Relaxed structures: Pmmn Cu3Ge(100) on Im-3m W(110)

3 cells of Cu3Ge(100) on 10 of W(110), with [01-1] along [3-31]; the film is strained by +0.9% and −1.1% in the plane and +0.3% along its normal. The learned potential PET-MAD placed the film on the substrate, for up to three pairs of terminations. DFT then relaxed up to 6 Å on each side of the interface, with the rest of the substrate held and the rest of the film rigid, and the same atoms of each slab alone.

The interface (54 Cu, 18 Ge and 60 W atoms), relaxed in r2SCAN+rVV10:
132
Lattice="-4.5594 5.1584 0 -9.1188 -5.1584 0 0 0 38.4" pbc="T T F"
W -8.206 -3.866 7.308
W -11.854 -1.287 7.308
W -9.118 -1.287 7.308
W -6.382 -1.287 7.308
W -3.647 -1.287 7.308
W -10.03 1.292 7.308
W -7.294 1.292 7.308
W -4.559 1.292 7.308
W -1.823 1.292 7.308
W -5.47 3.871 7.308
W -9.118 -5.157 9.459
W -10.03 -2.578 9.459
W -7.294 -2.578 9.459
W -4.558 -2.578 9.459
W -10.941 0.001 9.459
W -8.206 0.001 9.459
W -5.47 0.001 9.459
W -2.734 0.001 9.459
W -6.382 2.58 9.459
W -3.646 2.58 9.459
W -8.207 -3.869 11.687
W -11.854 -1.29 11.687
W -9.119 -1.29 11.687
W -6.383 -1.29 11.687
W -3.647 -1.29 11.687
W -10.031 1.29 11.687
W -7.295 1.29 11.687
W -4.559 1.29 11.687
W -1.824 1.29 11.687
W -5.471 3.869 11.687
W -10.031 -2.581 13.916
W -7.296 -2.583 13.923
W -10.943 -0.001 13.925
W -8.21 -0.001 13.926
W -5.473 -0.004 13.92
W -2.74 -0.002 13.924
W -0.003 -0.002 13.919
W -9.119 2.575 13.921
W -6.385 2.576 13.917
W -3.647 2.578 13.92
W -6.379 -1.301 16.143
W -4.568 1.292 16.143
W -1.827 1.288 16.145
W -5.473 3.866 16.139
W -8.219 -3.873 16.151
W -11.845 -1.286 16.154
W -9.119 -1.292 16.16
W -3.643 -1.307 16.17
W -10.034 1.289 16.172
W -7.299 1.292 16.165
W -5.474 -0.04 18.311
W -4.598 5.085 18.328
W -10.028 -2.589 18.377
W -7.325 -2.577 18.385
W -10.942 0.03 18.388
W -8.178 -0.02 18.36
W -2.775 0.003 18.358
W -9.143 2.511 18.416
W -6.339 2.623 18.419
W -3.627 2.573 18.35
Cu -4.569 1.084 20.441
Cu -4.105 -1.312 20.539
Ge -2.139 1.742 20.539
Cu -8.653 -4.266 20.57
Cu -8.808 -1.81 20.57
Cu -6.586 -0.745 20.573
Cu -1.787 -0.676 20.65
Ge -7.035 1.741 20.632
Ge -6.454 -3.225 20.676
Cu -11.12 -0.918 20.722
Cu -9.108 0.586 20.692
Cu -4.25 3.481 20.672
Cu -2.943 0.575 22.58
Cu -9.717 -3.281 22.669
Cu -7.429 -2.026 22.719
Ge -5.133 -0.642 22.701
Cu -11.957 0.565 22.716
Cu -7.461 0.579 22.718
Cu -5.183 1.935 22.734
Cu -7.44 3.179 22.704
Ge -9.654 -0.741 22.778
Cu -9.696 1.926 22.767
Cu -2.882 3.097 22.784
Ge -5.07 4.5 22.762
Cu -8.919 -4.563 24.804
Ge -6.672 -3.26 24.847
Cu -8.909 -1.986 24.821
Cu -4.363 -1.957 24.811
Cu -11.2 -0.677 24.812
Cu -6.649 -0.669 24.797
Cu -2.111 -0.669 24.781
Cu -8.905 0.595 24.814
Cu -4.343 0.605 24.781
Ge -6.681 1.914 24.829
Ge -2.114 1.876 24.829
Cu -4.359 3.197 24.838
Cu -9.713 -3.255 26.911
Cu -7.432 -1.972 26.904
Ge -9.671 -0.676 26.88
Ge -5.111 -0.676 26.88
Cu -11.992 0.621 26.903
Cu -7.433 0.621 26.903
Cu -2.873 0.621 26.903
Cu -9.713 1.904 26.911
Cu -5.154 1.904 26.911
Cu -7.432 3.187 26.904
Cu -2.873 3.187 26.904
Ge -5.111 4.483 26.88
Cu -11.162 -0.674 28.948
Cu -6.602 -0.674 28.948
Cu -2.043 -0.674 28.948
Cu -8.928 -4.567 28.964
Ge -6.684 -3.253 28.993
Cu -8.927 -1.94 28.965
Cu -4.368 -1.94 28.965
Cu -8.928 0.592 28.964
Cu -4.369 0.592 28.964
Ge -6.684 1.905 28.993
Ge -2.124 1.905 28.993
Cu -4.368 3.218 28.965
Cu -9.697 -3.253 31.037
Cu -7.422 -1.947 31.016
Cu -11.983 0.6 31.013
Cu -7.424 0.6 31.013
Cu -2.865 0.6 31.013
Cu -9.697 1.906 31.037
Cu -5.138 1.906 31.037
Cu -7.422 3.212 31.016
Cu -2.863 3.212 31.016
Ge -9.679 -0.674 31.163
Ge -5.12 -0.674 31.163
Ge -5.12 4.485 31.163

The strained slab of Pmmn Cu3Ge(100) alone (54 Cu and 18 Ge atoms), relaxed in r2SCAN+rVV10:
72
Lattice="-4.5594 5.1584 0 -9.1188 -5.1584 0 0 0 24" pbc="T T F"
Ge -6.658 -3.278 6.673
Ge -6.659 1.881 6.673
Ge -2.099 1.88 6.673
Cu -8.924 -4.555 6.809
Cu -8.923 -2.01 6.809
Cu -4.364 -2.01 6.809
Cu -11.221 -0.7 6.804
Cu -6.663 -0.7 6.804
Cu -2.103 -0.7 6.804
Cu -8.924 0.603 6.809
Cu -4.364 0.604 6.809
Cu -4.364 3.149 6.809
Ge -9.673 -0.699 8.826
Ge -5.114 -0.699 8.826
Ge -5.114 4.46 8.826
Cu -9.745 -3.278 8.893
Cu -7.431 -2.014 8.878
Cu -11.994 0.617 8.874
Cu -7.434 0.618 8.874
Cu -2.875 0.618 8.874
Cu -9.745 1.88 8.893
Cu -5.185 1.881 8.893
Cu -7.431 3.145 8.877
Cu -2.871 3.145 8.877
Cu -8.924 -4.571 10.949
Cu -8.923 -1.98 10.947
Cu -4.363 -1.98 10.947
Cu -11.218 -0.698 10.941
Cu -6.658 -0.698 10.941
Cu -2.099 -0.698 10.941
Cu -8.924 0.587 10.948
Cu -4.365 0.587 10.948
Cu -4.363 3.179 10.947
Ge -6.68 -3.277 10.98
Ge -6.68 1.882 10.98
Ge -2.121 1.882 10.98
Cu -9.72 -3.278 13.048
Cu -7.439 -1.995 13.041
Ge -9.677 -0.699 13.017
Ge -5.118 -0.699 13.017
Cu -11.999 0.597 13.04
Cu -7.439 0.597 13.04
Cu -2.88 0.597 13.04
Cu -9.72 1.88 13.048
Cu -5.16 1.88 13.048
Cu -7.439 3.163 13.041
Cu -2.88 3.163 13.041
Ge -5.118 4.459 13.017
Cu -8.935 -4.59 15.1
Ge -6.69 -3.277 15.13
Cu -8.934 -1.964 15.102
Cu -4.374 -1.964 15.102
Cu -11.168 -0.698 15.085
Cu -6.609 -0.698 15.085
Cu -2.049 -0.698 15.085
Cu -8.935 0.568 15.1
Cu -4.375 0.568 15.1
Ge -6.69 1.882 15.13
Ge -2.131 1.882 15.13
Cu -4.374 3.195 15.102
Cu -11.99 0.576 17.149
Cu -7.431 0.576 17.149
Cu -2.871 0.576 17.149
Cu -9.704 -3.276 17.173
Cu -7.429 -1.97 17.152
Cu -9.704 1.882 17.173
Cu -5.144 1.882 17.173
Cu -7.429 3.188 17.152
Cu -2.869 3.188 17.152
Ge -9.686 -0.697 17.299
Ge -5.126 -0.697 17.299
Ge -5.126 4.461 17.299
